Relaxed crystal structures

Sr2ON2 (I41/amd), relaxed in r2SCAN:
{"group": "I4_1/amd", "origin": 2, "cell": {"a": 7.403, "c": 11.776}, "sites": [["Sr", "16h", 0, 0.0098, 0.2622], ["N", "16h", 0, 0.0027, 0.053], ["O", "8d", 0, 0, 0.5]]}

Sr2N2S (I41/amd), relaxed in r2SCAN:
{"group": "I4_1/amd", "origin": 2, "cell": {"a": 8.085, "c": 12.367}, "sites": [["Sr", "16h", 0, -0.0163, 0.2551], ["N", "16h", 0, -0.0022, 0.0506], ["S", "8d", 0, 0, 0.5]]}

Sr2N2S (P42/mmc), relaxed in r2SCAN:
{"group": "P4_2/mmc", "cell": {"a": 8.069, "c": 6.266}, "sites": [["Sr", "4l", 0.2344, 0, 0.5], ["Sr", "4k", 0.2361, 0.5, 0.5], ["S", "4m", 0.2512, 0.5, 0], ["N", "8o", 0, 0.2483, 0.4002]]}

Sr2N3H (Cc), relaxed in HSE06:
{"group": "Cc", "cell": {"a": 7.855, "b": 7.565, "c": 7.071, "beta": 122.55}, "sites": [["Sr", "4a", 0.74, 0.8801, 0.48], ["Sr", "4a", 0.2841, 0.8915, 0.5287], ["N", "4a", 0.9547, 0.8762, 0.9044], ["N", "4a", 0.061, 0.8718, 0.1132], ["N", "4a", 0.5143, 0.8793, 0.0124], ["H", "4a", 0.4803, 0.772, 0.9095]]}

Sr2N3H (I41md), relaxed in r2SCAN:
{"group": "I4_1md", "cell": {"a": 7.666, "c": 12.015}, "sites": [["Sr", "8b", 0, 0.2415, 0], ["Sr", "8b", 0, 0.2445, 0.4767], ["N", "8b", 0, 0.2463, 0.7876], ["N", "8b", 0, 0.2477, 0.2284], ["N", "8b", 0, 0.2533, 0.6835], ["H", "8b", 0, 0.1535, 0.2893]]}

Sr2N2Se (I41/amd), relaxed in r2SCAN:
{"group": "I4_1/amd", "origin": 2, "cell": {"a": 8.259, "c": 12.561}, "sites": [["Sr", "16h", 0, -0.0219, 0.2518], ["N", "16h", 0, -0.0043, 0.0498], ["Se", "8d", 0, 0, 0.5]]}

Sr2ON2 (I41/amd), relaxed in HSE06:
{"group": "I4_1/amd", "origin": 2, "cell": {"a": 7.399, "c": 11.837}, "sites": [["Sr", "16h", 0, 0.0111, 0.2606], ["N", "16h", 0, 0.004, 0.0525], ["O", "8d", 0, 0, 0.5]]}
